Relaxed structures from a DFT study of the coincidence interface of RuAl(110) with N-terminated TiN(111)

They can include metastable forms and reference structures, such as a clean host or a free molecule. Learned potentials proposed many of the starting structures, and made any amorphous part.

A slab (Al52N84Ru52Ti63), relaxed in r2SCAN with the first 42 atoms held:
251
Lattice="-2.9827 8.4365 0 -17.8964 -4.2182 0 0 0 28.1113" pbc="T T F"
Ti -16.239 -3.683 20.889
Ti -11.268 -2.076 20.889
Ti -14.251 -1.473 20.889
Ti -17.234 -0.87 20.889
Ti -6.297 -0.469 20.889
Ti -9.28 0.134 20.889
Ti -12.262 0.737 20.889
Ti -1.326 1.138 20.889
Ti -15.245 1.339 20.889
Ti -4.308 1.741 20.889
Ti -18.228 1.942 20.889
Ti -7.291 2.343 20.889
Ti -10.274 2.946 20.889
Ti -13.257 3.549 20.889
Ti -2.32 3.95 20.889
Ti -16.239 4.151 20.889
Ti -5.303 4.553 20.889
Ti -8.285 5.156 20.889
Ti -11.268 5.758 20.889
Ti -3.314 6.763 20.889
Ti -6.297 7.365 20.889
N -12.925 -2.611 22.111
N -15.908 -2.009 22.111
N -7.954 -1.004 22.111
N -10.937 -0.402 22.111
N 0 0 22.111
N -13.919 0.201 22.111
N -2.983 0.603 22.111
N -16.902 0.803 22.111
N -5.965 1.205 22.111
N -8.948 1.808 22.111
N -11.931 2.41 22.111
N -0.994 2.812 22.111
N -14.914 3.013 22.111
N -3.977 3.415 22.111
N -17.896 3.616 22.111
N -6.96 4.017 22.111
N -9.942 4.62 22.111
N -12.925 5.223 22.111
N -1.988 5.624 22.111
N -4.971 6.227 22.111
N -7.954 6.83 22.111
Al -16.923 -2.26 6.828
Al -13.931 -2.249 6.809
Al -10.93 -2.248 6.785
Ru -6.434 -0.155 6.773
Ru -3.472 -0.151 6.795
Ru -18.402 -0.147 6.812
Ru -15.436 -0.147 6.802
Ru -12.44 -0.147 6.772
Ru -9.426 -0.149 6.763
Al -19.879 1.972 6.826
Al -16.915 1.967 6.825
Al -13.941 1.957 6.8
Al -10.937 1.953 6.783
Al -7.918 1.958 6.785
Al -4.937 1.961 6.823
Al -1.992 1.956 6.842
Ru -18.392 4.076 6.795
Ru -15.412 4.074 6.787
Ru -12.431 4.064 6.773
Ru -9.437 4.064 6.766
Ru -6.437 4.065 6.779
Ru -3.46 4.069 6.805
Al -10.918 6.175 6.791
Al -7.935 6.164 6.803
Al -4.958 6.176 6.816
Ru -3.485 8.292 6.796
Ru -9.425 1.969 8.836
Ru -18.412 -2.259 8.921
Ru -15.422 -2.26 8.885
Ru -12.414 -2.259 8.862
Al -1.998 -0.154 8.909
Al -16.921 -0.147 8.929
Al -13.925 -0.147 8.89
Al -10.931 -0.144 8.86
Al -7.924 -0.148 8.873
Al -4.955 -0.149 8.902
Ru -18.394 1.962 8.915
Ru -15.418 1.965 8.898
Ru -12.439 1.969 8.856
Ru -6.433 1.964 8.881
Ru -3.471 1.96 8.937
Al -19.894 4.07 8.898
Al -16.889 4.073 8.907
Al -13.915 4.073 8.9
Al -10.94 4.071 8.88
Al -7.937 4.07 8.874
Al -4.95 4.07 8.907
Al -1.988 4.071 8.93
Ru -12.418 6.175 8.859
Ru -9.433 6.175 8.875
Ru -6.455 6.179 8.888
Ru -3.474 6.173 8.898
Al -13.895 -2.249 10.899
Al -10.884 -2.245 10.934
Al -10.925 1.96 10.864
Al -7.91 1.966 10.904
Al -10.912 6.18 10.934
Al -16.949 -2.264 10.953
Ru -6.426 -0.154 11.022
Ru -15.423 -0.145 11.035
Ru -12.421 -0.138 11.007
Ru -9.424 -0.138 10.96
Al -19.865 1.959 10.982
Al -16.915 1.971 10.99
Al -13.961 1.962 10.957
Al -4.956 1.967 11.01
Al -2.005 1.954 11.031
Ru -18.394 4.074 11.014
Ru -15.38 4.089 11.046
Ru -12.429 4.06 11.029
Ru -9.44 4.067 10.995
Ru -6.44 4.092 11.015
Al -7.971 6.178 10.952
Al -4.973 6.166 10.969
Ru -3.506 8.239 11.025
Ru -3.484 -0.175 11.066
Ru -18.426 -0.13 11.083
Ru -3.466 4.09 11.066
Al -7.936 -0.155 12.938
Ru -12.489 -2.274 13.022
Ru -15.441 -2.233 13.015
Al -16.932 -0.182 13.016
Al -10.901 -0.185 12.989
Al -13.908 -0.101 13.02
Ru -9.379 1.929 12.999
Ru -12.34 2.01 12.994
Al -7.941 4.039 12.983
Al -19.908 4.099 12.98
Al -16.947 4.1 13.026
Ru -18.36 -2.323 13.114
Al -4.997 -0.146 13.106
Al -2.057 -0.131 13.08
Ru -6.45 1.963 13.12
Al -4.915 4.022 13.053
Al -10.861 4.059 13.065
Ru -12.393 6.157 13.06
Ru -15.484 2.009 13.157
Ru -3.453 1.958 13.173
Al -1.958 4.015 13.167
Al -13.891 4.074 13.19
Ru -6.457 6.078 13.218
Ru -9.438 6.16 13.222
Ru -18.464 2.031 13.31
Ru -3.531 6.2 13.254
N -7.946 -1.08 14.632
N -16.834 0.808 14.649
N -2.042 5.543 14.647
N -7.923 6.901 14.598
N -0.034 0.055 14.658
N -2.956 0.558 14.749
N -4.03 3.393 14.728
N -17.91 3.633 14.719
N -6.978 3.978 14.675
N -9.961 4.618 14.732
N -5.003 6.258 14.697
N -18.915 -1.301 14.776
N -5.921 1.089 14.835
N -14.897 3.126 14.779
N -12.925 5.157 14.79
N -12.928 -2.628 14.898
N -15.924 -1.975 14.879
N -10.94 -0.457 14.862
N -13.892 0.133 14.886
N -8.969 1.786 14.894
N -11.944 2.487 14.867
Ti -13.58 1.88 15.737
Ti -16.541 2.492 15.738
Ti -14.581 -3.103 15.814
Ti -17.594 -2.492 15.822
Ti -9.585 -1.543 15.819
Ti -7.637 0.665 15.792
Ti -10.633 1.275 15.762
Ti -2.696 2.287 15.794
Ti -5.691 2.872 15.806
Ti -19.552 3.111 15.775
Ti -8.642 3.48 15.845
Ti -3.675 5.084 15.846
Ti -12.58 -0.936 15.87
Ti -15.582 -0.334 15.888
Ti -4.645 0.06 15.899
Ti -18.613 0.278 15.868
Ti -11.582 4.096 15.936
Ti -14.54 4.729 15.881
Ti -6.604 5.689 15.886
Ti -9.586 6.279 15.877
Ti -4.645 7.926 15.888
N -16.27 -3.684 17.097
N -14.259 -1.481 17.147
N -17.247 -0.843 17.118
N -6.298 -0.485 17.126
N -9.268 0.119 17.124
N -12.263 0.753 17.135
N -1.339 1.168 17.103
N -15.261 1.371 17.095
N -4.302 1.739 17.111
N -18.238 1.971 17.06
N -7.283 2.324 17.103
N -10.269 2.941 17.133
N -13.262 3.553 17.149
N -2.33 3.963 17.094
N -16.256 4.147 17.135
N -5.302 4.539 17.086
N -8.278 5.155 17.096
N -11.253 5.774 17.126
N -3.316 6.769 17.074
N -6.294 7.355 17.118
N -11.251 -2.076 17.156
Ti -15.932 -1.997 18.342
Ti -7.923 -1.005 18.328
Ti -10.92 -0.4 18.333
Ti -13.936 0.211 18.342
Ti -2.976 0.588 18.337
Ti -16.939 0.825 18.333
Ti -5.966 1.196 18.335
Ti -8.942 1.808 18.315
Ti -11.919 2.413 18.345
Ti -1.001 2.822 18.327
Ti -14.918 3.017 18.334
Ti -3.98 3.417 18.315
Ti -17.917 3.618 18.307
Ti -6.96 4.018 18.316
Ti -2.025 5.652 18.318
Ti -4.979 6.232 18.325
Ti -7.925 6.825 18.336
Ti -2.993 8.429 18.321
Ti -12.95 -2.598 18.363
Ti -9.918 4.629 18.352
Ti -12.917 5.238 18.371
N -14.589 -3.138 19.508
N -17.576 -2.536 19.504
N -9.606 -1.529 19.513
N -12.599 -0.927 19.509
N -15.588 -0.32 19.501
N -4.638 0.074 19.513
N -18.566 0.285 19.498
N -7.615 0.675 19.512
N -10.604 1.275 19.516
N -13.593 1.881 19.507
N -2.66 2.286 19.501
N -16.578 2.49 19.498
N -5.633 2.883 19.499
N -19.559 3.092 19.499
N -8.61 3.482 19.508
N -11.592 4.089 19.516
N -14.58 4.693 19.511
N -3.643 5.093 19.507
N -6.621 5.688 19.513
N -9.603 6.296 19.514
N -4.639 7.908 19.511

A slab (Al53N84Ru53Ti63), relaxed in r2SCAN with the first 42 atoms held:
253
Lattice="-2.9827 8.4365 0 -17.8964 -4.2182 0 0 0 28.1113" pbc="T T F"
Ti -16.239 -3.683 20.889
Ti -11.268 -2.076 20.889
Ti -14.251 -1.473 20.889
Ti -17.234 -0.87 20.889
Ti -6.297 -0.469 20.889
Ti -9.28 0.134 20.889
Ti -12.262 0.737 20.889
Ti -1.326 1.138 20.889
Ti -15.245 1.339 20.889
Ti -4.308 1.741 20.889
Ti -18.228 1.942 20.889
Ti -7.291 2.343 20.889
Ti -10.274 2.946 20.889
Ti -13.257 3.549 20.889
Ti -2.32 3.95 20.889
Ti -16.239 4.151 20.889
Ti -5.303 4.553 20.889
Ti -8.285 5.156 20.889
Ti -11.268 5.758 20.889
Ti -3.314 6.763 20.889
Ti -6.297 7.365 20.889
N -12.925 -2.611 22.111
N -15.908 -2.009 22.111
N -7.954 -1.004 22.111
N -10.937 -0.402 22.111
N 0 0 22.111
N -13.919 0.201 22.111
N -2.983 0.603 22.111
N -16.902 0.803 22.111
N -5.965 1.205 22.111
N -8.948 1.808 22.111
N -11.931 2.41 22.111
N -0.994 2.812 22.111
N -14.914 3.013 22.111
N -3.977 3.415 22.111
N -17.896 3.616 22.111
N -6.96 4.017 22.111
N -9.942 4.62 22.111
N -12.925 5.223 22.111
N -1.988 5.624 22.111
N -4.971 6.227 22.111
N -7.954 6.83 22.111
Al -14.236 -2.466 6.539
Al -11.157 -2.506 6.47
Ru -15.736 -0.373 6.542
Ru -12.675 -0.384 6.453
Ru -9.58 -0.427 6.465
Al -8.023 1.641 6.548
Al -14.204 1.73 6.495
Al -11.091 1.686 6.48
Ru -15.716 3.839 6.463
Ru -12.602 3.821 6.474
Ru -9.535 3.779 6.53
Al -11.022 5.901 6.526
Ru -6.508 -0.447 6.559
Al -17.226 1.741 6.595
Ru -18.692 3.847 6.613
Al -8.039 5.872 6.647
Al -17.209 -2.491 6.659
Ru -18.674 -0.391 6.674
Ru -3.624 -0.43 6.707
Al -5.081 1.685 6.699
Al -2.201 1.702 6.736
Ru -6.588 3.771 6.665
Ru -3.663 3.808 6.706
Al -5.149 5.894 6.719
Al -2.233 5.946 6.699
Ru -3.723 8.036 6.699
Ru -12.673 -2.48 8.533
Al -11.131 -0.404 8.49
Al -8.03 -0.44 8.536
Ru -12.646 1.751 8.513
Al -14.228 3.819 8.486
Ru -12.602 5.869 8.532
Al -14.19 -0.372 8.557
Ru -15.693 1.72 8.612
Ru -9.57 1.676 8.554
Al -11.041 3.784 8.57
Ru -15.685 -2.495 8.678
Al -17.162 -0.392 8.745
Ru -6.603 1.691 8.731
Al -17.151 3.843 8.658
Ru -9.57 5.884 8.668
Al -5.126 -0.429 8.805
Ru -18.626 1.717 8.77
Ru -3.653 1.682 8.843
Ru -0.733 1.705 8.828
Al -20.125 3.82 8.79
Al -8.124 3.781 8.76
Al -5.136 3.792 8.826
Al -2.197 3.814 8.841
Ru -6.636 5.893 8.804
Ru -3.68 5.913 8.81
Al -2.185 -0.425 8.851
Al -11.191 -2.495 10.549
Ru -9.494 -0.487 10.521
Al -11.042 1.625 10.51
Ru -12.705 3.822 10.499
Al -14.159 -2.469 10.608
Ru -12.673 -0.332 10.584
Al -14.237 1.713 10.597
Al -8.14 1.667 10.723
Ru -15.625 3.86 10.72
Al -11.004 5.871 10.659
Ru -15.652 -0.352 10.807
Al -17.11 1.758 10.822
Al -17.146 -2.498 10.866
Ru -6.646 -0.443 10.873
Al -5.13 1.666 10.897
Ru -9.679 3.734 10.886
Ru -6.646 3.762 10.923
Ru -18.612 3.852 10.867
Al -8.145 5.869 10.856
Al -5.181 5.881 10.894
Al -2.154 5.934 10.884
Ru -3.641 -0.452 10.996
Ru -18.603 -0.367 10.967
Al -2.185 1.691 10.975
Ru -3.659 3.816 10.973
Ru -3.69 7.983 10.976
Al -10.937 -0.492 12.266
Ru -12.56 2.284 12.4
Ru -12.533 5.594 12.593
Ru -12.771 -2.332 12.675
Al -14.173 -0.214 12.771
Al -17.134 3.948 12.829
Ru -15.591 -2.377 12.911
Al -8.204 -0.634 12.925
Al -5.156 -0.482 12.911
Al -17.085 -0.352 12.926
Ru -9.554 1.57 12.868
Al -8.074 3.716 12.945
Al -20.092 3.862 12.921
Al -14.366 3.937 12.934
Ru -6.63 1.569 13.001
Ru -15.664 1.854 13.026
Al -5.13 3.718 12.972
Al -2.099 3.74 13.038
Ru -9.561 5.843 13.033
Al -2.208 -0.455 13.079
Ru -3.639 1.685 13.133
Ru -0.614 1.677 13.076
Ru -3.608 5.812 13.138
Ru -18.587 1.842 13.248
Ru -6.59 5.794 13.175
Al -10.855 3.731 13.324
Ru -12.139 0.542 14.027
Al -11.102 -2.051 14.18
N -8.013 6.852 14.541
N -16.903 0.757 14.553
N -4.056 3.376 14.636
N -17.915 3.595 14.643
N -7.026 4.061 14.623
N -5.025 6.335 14.585
N -17.91 -4.164 14.669
N -2.966 0.524 14.729
N -11.924 2.53 14.723
N -1.071 2.904 14.684
N -14.895 3.055 14.71
N -2.122 5.64 14.651
N -15.905 -1.991 14.816
N -7.963 -1.018 14.849
N -13.937 0.131 14.832
N -5.995 1.163 14.799
N -9.015 1.861 14.837
N -9.954 4.619 14.779
N -12.794 -2.593 14.876
N -12.873 5.243 14.905
N -10.849 -0.523 15.13
Ti -14.532 -3.102 15.689
Ti -17.606 -2.491 15.731
Ti -7.657 0.714 15.745
Ti -2.741 2.296 15.736
Ti -16.561 2.468 15.675
Ti -15.542 -0.339 15.825
Ti -4.674 0.091 15.798
Ti -18.617 0.289 15.772
Ti -13.57 1.904 15.789
Ti -5.698 2.901 15.783
Ti -19.55 3.136 15.782
Ti -3.662 5.119 15.827
Ti -6.619 5.704 15.842
Ti -9.576 6.316 15.815
Ti -10.567 1.295 15.858
Ti -8.624 3.505 15.889
Ti -11.607 4.1 15.941
Ti -4.665 7.924 15.854
Ti -14.585 4.596 16.029
Ti -9.434 -1.521 16.051
Ti -12.636 -0.921 16.067
N -18.246 1.958 17.017
N -2.338 3.96 17.044
N -16.264 -3.665 17.055
N -14.287 -1.501 17.142
N -17.257 -0.84 17.062
N -6.281 -0.462 17.117
N -1.336 1.172 17.064
N -15.27 1.353 17.074
N -4.313 1.749 17.061
N -7.289 2.356 17.094
N -16.278 4.127 17.089
N -5.314 4.566 17.054
N -8.275 5.181 17.096
N -3.331 6.78 17.063
N -6.307 7.375 17.09
N -9.239 0.162 17.198
N -12.278 0.753 17.191
N -10.261 2.95 17.157
N -13.257 3.521 17.161
N -11.227 5.748 17.188
N -11.273 -2.119 17.26
Ti -15.937 -2.022 18.319
Ti -2.986 0.605 18.307
Ti -16.969 0.823 18.292
Ti -5.947 1.224 18.303
Ti -8.927 1.821 18.347
Ti -11.954 2.419 18.345
Ti -1.026 2.824 18.293
Ti -14.945 2.98 18.345
Ti -3.993 3.433 18.282
Ti -17.906 3.609 18.268
Ti -6.947 4.035 18.32
Ti -2.026 5.653 18.291
Ti -4.97 6.241 18.309
Ti -7.904 6.84 18.315
Ti -2.993 8.428 18.309
Ti -12.957 -2.617 18.38
Ti -7.875 -0.988 18.38
Ti -10.939 -0.406 18.421
Ti -13.98 0.22 18.374
Ti -9.918 4.637 18.366
Ti -12.949 5.214 18.426
N -14.614 -3.144 19.501
N -17.586 -2.531 19.476
N -9.604 -1.531 19.539
N -12.609 -0.933 19.534
N -15.603 -0.327 19.495
N -4.63 0.087 19.497
N -18.572 0.281 19.476
N -7.599 0.685 19.522
N -10.596 1.274 19.536
N -13.604 1.869 19.532
N -2.658 2.294 19.476
N -16.596 2.481 19.492
N -5.626 2.895 19.489
N -19.571 3.091 19.48
N -8.596 3.494 19.521
N -11.586 4.089 19.536
N -14.594 4.676 19.533
N -3.647 5.097 19.487
N -6.618 5.704 19.503
N -9.589 6.307 19.525
N -4.643 7.919 19.488

A slab (Al51N84Ru51Ti63), relaxed in r2SCAN with the first 42 atoms held:
249
Lattice="-2.9827 8.4365 0 -17.8964 -4.2182 0 0 0 28.1113" pbc="T T F"
Ti -16.239 -3.683 20.889
Ti -11.268 -2.076 20.889
Ti -14.251 -1.473 20.889
Ti -17.234 -0.87 20.889
Ti -6.297 -0.469 20.889
Ti -9.28 0.134 20.889
Ti -12.262 0.737 20.889
Ti -1.326 1.138 20.889
Ti -15.245 1.339 20.889
Ti -4.308 1.741 20.889
Ti -18.228 1.942 20.889
Ti -7.291 2.343 20.889
Ti -10.274 2.946 20.889
Ti -13.257 3.549 20.889
Ti -2.32 3.95 20.889
Ti -16.239 4.151 20.889
Ti -5.303 4.553 20.889
Ti -8.285 5.156 20.889
Ti -11.268 5.758 20.889
Ti -3.314 6.763 20.889
Ti -6.297 7.365 20.889
N -12.925 -2.611 22.111
N -15.908 -2.009 22.111
N -7.954 -1.004 22.111
N -10.937 -0.402 22.111
N 0 0 22.111
N -13.919 0.201 22.111
N -2.983 0.603 22.111
N -16.902 0.803 22.111
N -5.965 1.205 22.111
N -8.948 1.808 22.111
N -11.931 2.41 22.111
N -0.994 2.812 22.111
N -14.914 3.013 22.111
N -3.977 3.415 22.111
N -17.896 3.616 22.111
N -6.96 4.017 22.111
N -9.942 4.62 22.111
N -12.925 5.223 22.111
N -1.988 5.624 22.111
N -4.971 6.227 22.111
N -7.954 6.83 22.111
Al -7.236 -1.625 6.822
Ru -11.748 0.498 6.825
Ru -8.738 0.484 6.784
Ru -5.724 0.485 6.816
Al -13.26 2.621 6.846
Al -10.224 2.609 6.804
Al -7.207 2.596 6.831
Ru -11.746 4.718 6.803
Ru -8.71 4.712 6.8
Ru -5.718 4.719 6.846
Ru -17.654 -3.719 6.915
Al -16.206 -1.59 6.925
Al -13.267 -1.6 6.913
Al -10.267 -1.616 6.85
Ru -17.706 0.497 6.882
Ru -14.732 0.506 6.86
Ru -2.744 0.495 6.861
Al -19.199 2.587 6.928
Al -16.256 2.603 6.901
Al -4.243 2.593 6.876
Al -1.27 2.601 6.919
Ru -17.73 4.715 6.935
Ru -14.772 4.721 6.864
Ru -2.778 4.708 6.877
Al -7.205 6.818 6.858
Al -4.217 6.833 6.898
Ru -8.74 -1.616 8.894
Al -13.23 0.499 8.942
Al -10.208 0.493 8.904
Al -7.248 0.495 8.88
Ru -14.746 2.619 8.938
Ru -11.718 2.599 8.867
Ru -8.719 2.604 8.875
Ru -5.732 2.601 8.943
Al -13.23 4.717 8.927
Al -10.223 4.714 8.883
Al -7.216 4.717 8.919
Ru -8.723 6.835 8.899
Ru -5.709 6.839 8.946
Ru -17.678 -1.609 9.015
Ru -14.742 -1.611 9.024
Ru -11.741 -1.611 8.951
Al -19.204 0.484 8.965
Al -16.224 0.511 8.979
Al -4.248 0.495 8.959
Al -1.263 0.509 8.981
Ru -17.738 2.63 9.013
Ru -2.783 2.593 8.987
Al -16.245 4.729 9.027
Al -4.244 4.712 8.986
Ru -2.765 6.83 9.038
Al -16.235 -3.712 9.093
Al -7.259 -1.626 10.947
Al -13.194 2.607 10.911
Al -10.178 2.607 10.912
Al -7.188 6.828 10.928
Al -10.231 -1.619 10.983
Ru -11.677 0.51 11.019
Ru -8.68 0.483 11.039
Al -16.286 2.605 11.026
Al -7.22 2.623 10.958
Al -1.301 2.593 10.995
Ru -11.707 4.703 11.026
Ru -8.717 4.729 11.007
Al -13.219 -1.6 11.057
Ru -17.762 0.465 11.112
Ru -14.723 0.503 11.074
Ru -5.761 0.496 11.06
Al -4.276 2.605 11.089
Ru -14.738 4.717 11.087
Ru -5.718 4.72 11.077
Al -4.247 6.81 11.096
Al -16.23 -1.623 11.165
Ru -2.767 0.519 11.173
Al -19.233 2.629 11.192
Ru -2.735 4.679 11.185
Ru -17.767 4.758 11.228
Ru -17.791 -3.698 11.275
Al -16.243 0.41 13.018
Al -13.173 0.588 13
Ru -8.725 2.528 13.02
Ru -14.713 2.642 13.008
Ru -11.711 2.604 12.999
Al -13.188 4.697 13.029
Al -10.142 4.714 13.022
Al -7.224 4.782 12.998
Ru -8.564 6.889 12.988
Ru -8.697 -1.646 13.105
Al -10.201 0.476 13.07
Al -4.274 4.637 13.133
Al -16.224 4.666 13.129
Ru -5.729 6.931 13.137
Ru -11.719 -1.553 13.174
Al -19.213 0.116 13.246
Al -7.196 0.429 13.236
Ru -4.248 0.725 13.197
Ru -17.636 2.511 13.197
Ru -5.862 2.635 13.227
Al -16.234 -3.635 13.359
Ru -14.541 -1.473 13.391
Ru -2.824 6.776 13.389
Al -1.274 1.078 13.453
N -1.082 2.781 14.531
N -17.879 -4.143 14.639
N -2.862 0.538 14.636
N -12.913 -2.651 14.674
N -15.991 -2.097 14.727
N -10.936 -0.341 14.746
N -13.951 0.178 14.746
N -16.941 0.788 14.746
N -19.811 1.294 14.738
N -4.06 3.458 14.688
N -6.944 3.967 14.715
N -4.912 6.115 14.727
N -7.963 -0.871 14.814
N -6.033 1.175 14.759
N -17.928 3.738 14.775
N -12.862 5.224 14.812
N -8.919 1.764 14.869
N -11.933 2.41 14.923
N -14.925 3.057 14.895
N -9.931 4.568 14.889
N -7.98 6.811 14.875
Ti -2.692 2.337 15.75
Ti -17.55 -2.512 15.817
Ti -9.577 -1.521 15.825
Ti -12.553 -0.936 15.758
Ti -15.591 -0.351 15.773
Ti -4.617 0.076 15.813
Ti -13.599 1.892 15.798
Ti -16.598 2.488 15.814
Ti -19.578 3.056 15.784
Ti -8.61 3.485 15.847
Ti -3.666 5.093 15.837
Ti -6.635 5.689 15.811
Ti -9.62 6.319 15.759
Ti -4.656 7.89 15.823
Ti -14.6 -3.149 15.884
Ti -18.571 0.254 15.898
Ti -10.578 1.312 15.854
Ti -5.639 2.886 15.887
Ti -11.595 4.092 15.868
Ti -14.577 4.695 15.896
Ti -7.615 0.681 15.989
N -16.243 -3.684 17.1
N -11.283 -2.049 17.1
N -14.259 -1.458 17.084
N -17.245 -0.877 17.086
N -6.279 -0.478 17.135
N -12.285 0.724 17.127
N -1.32 1.139 17.065
N -15.271 1.335 17.1
N -4.306 1.736 17.075
N -18.235 1.95 17.088
N -13.266 3.546 17.139
N -2.334 3.928 17.087
N -16.243 4.163 17.131
N -5.303 4.547 17.129
N -8.267 5.156 17.13
N -11.273 5.78 17.132
N -3.301 6.766 17.077
N -6.275 7.359 17.085
N -9.295 0.141 17.161
N -7.279 2.361 17.163
N -10.266 2.938 17.16
Ti -12.95 -2.588 18.346
Ti -15.943 -1.987 18.33
Ti -10.942 -0.395 18.329
Ti -13.937 0.203 18.316
Ti -2.972 0.607 18.3
Ti -16.913 0.792 18.33
Ti -19.875 1.389 18.319
Ti -1.011 2.794 18.317
Ti -14.93 3.027 18.344
Ti -3.937 3.409 18.312
Ti -17.904 3.619 18.33
Ti -20.874 4.217 18.318
Ti -9.934 4.635 18.329
Ti -12.941 5.234 18.349
Ti -4.951 6.219 18.338
Ti -7.936 6.84 18.311
Ti -7.948 -1.009 18.369
Ti -5.939 1.211 18.362
Ti -8.952 1.819 18.378
Ti -11.949 2.424 18.351
Ti -6.936 4.016 18.352
N -14.587 -3.141 19.501
N -17.566 -2.545 19.501
N -9.611 -1.534 19.514
N -12.605 -0.928 19.505
N -15.582 -0.328 19.504
N -4.626 0.073 19.509
N -18.563 0.268 19.5
N -7.613 0.673 19.525
N -10.61 1.28 19.519
N -13.596 1.879 19.509
N -2.646 2.275 19.502
N -16.58 2.48 19.503
N -5.626 2.884 19.514
N -19.561 3.085 19.496
N -8.612 3.497 19.516
N -11.603 4.093 19.51
N -14.591 4.696 19.508
N -3.644 5.097 19.507
N -6.614 5.702 19.509
N -9.605 6.301 19.515
N -4.633 7.906 19.493
